Relaxed structures: Fd-3m Si(111) on F-43m BAs(110)

5 cells of Si(111) on 4 of BAs(110), with [1-21] along [1-10]; the film is strained by +1.6% and −0.4% in the plane and −0.2% along its normal. The learned potential PET-MAD placed the film on the substrate, for up to three pairs of terminations. DFT then relaxed up to 6 Å on each side of the interface, with the rest of the substrate held and the rest of the film rigid, and the same atoms of each slab alone.

The strained slab of Fd-3m Si(111) alone (H5Si80), relaxed in r2SCAN+rVV10:
85
Lattice="-6.7606 0 0 -3.3803 -9.5609 0 0 0 38.4" pbc="T T F"
Si -9.569 -9.043 7.229
Si -6.189 -7.131 7.224
Si -2.809 -5.218 7.227
Si -6.188 -3.306 7.226
Si -2.807 -1.395 7.227
Si -5.048 -9.041 7.818
Si -8.428 -7.129 7.819
Si -5.048 -5.218 7.818
Si -1.667 -3.306 7.818
Si -5.047 -1.394 7.818
Si -5.038 -9.042 10.197
Si -8.418 -7.131 10.198
Si -5.038 -5.218 10.197
Si -1.657 -3.305 10.198
Si -5.038 -1.394 10.197
Si -7.277 -9.043 10.961
Si -3.897 -7.13 10.961
Si -7.278 -5.218 10.961
Si -3.897 -3.306 10.961
Si -0.516 -1.393 10.961
Si -7.276 -9.044 13.325
Si -3.896 -7.132 13.325
Si -7.276 -5.22 13.325
Si -3.896 -3.308 13.325
Si -0.515 -1.395 13.325
Si -9.518 -9.045 14.101
Si -6.138 -7.132 14.101
Si -2.757 -5.22 14.101
Si -6.138 -3.308 14.101
Si -2.757 -1.396 14.101
Si -9.53 -9.044 16.455
Si -6.149 -7.132 16.455
Si -2.769 -5.22 16.455
Si -6.149 -3.308 16.455
Si -2.769 -1.395 16.455
Si -5.011 -9.045 17.23
Si -8.391 -7.132 17.23
Si -5.011 -5.22 17.23
Si -1.631 -3.308 17.23
Si -5.011 -1.396 17.23
Si -5.022 -9.044 19.585
Si -8.403 -7.132 19.585
Si -5.022 -5.22 19.585
Si -1.642 -3.308 19.585
Si -5.022 -1.395 19.585
Si -7.264 -9.045 20.36
Si -3.884 -7.132 20.36
Si -7.264 -5.22 20.36
Si -3.884 -3.308 20.36
Si -0.504 -1.396 20.36
Si -7.276 -9.044 22.715
Si -3.896 -7.132 22.715
Si -7.276 -5.22 22.715
Si -3.896 -3.308 22.715
Si -0.515 -1.395 22.715
Si -9.518 -9.045 23.49
Si -6.138 -7.132 23.49
Si -2.757 -5.22 23.49
Si -6.138 -3.308 23.49
Si -2.757 -1.396 23.49
Si -9.517 -9.044 25.84
Si -6.136 -7.132 25.84
Si -2.756 -5.22 25.84
Si -6.136 -3.308 25.84
Si -2.756 -1.396 25.84
Si -4.996 -9.045 26.612
Si -8.376 -7.132 26.612
Si -4.996 -5.22 26.612
Si -1.615 -3.308 26.612
Si -4.996 -1.396 26.612
Si -5.001 -9.043 28.962
Si -8.381 -7.131 28.962
Si -5.001 -5.219 28.962
Si -1.62 -3.307 28.962
Si -5.001 -1.394 28.962
Si -7.24 -9.043 29.708
Si -3.86 -7.13 29.708
Si -7.24 -5.218 29.708
Si -3.86 -3.306 29.708
Si -7.24 -1.394 29.708
H -7.236 -9.04 31.203
H -3.855 -7.128 31.203
H -7.236 -5.216 31.203
H -3.855 -3.304 31.203
H -7.236 -1.392 31.203
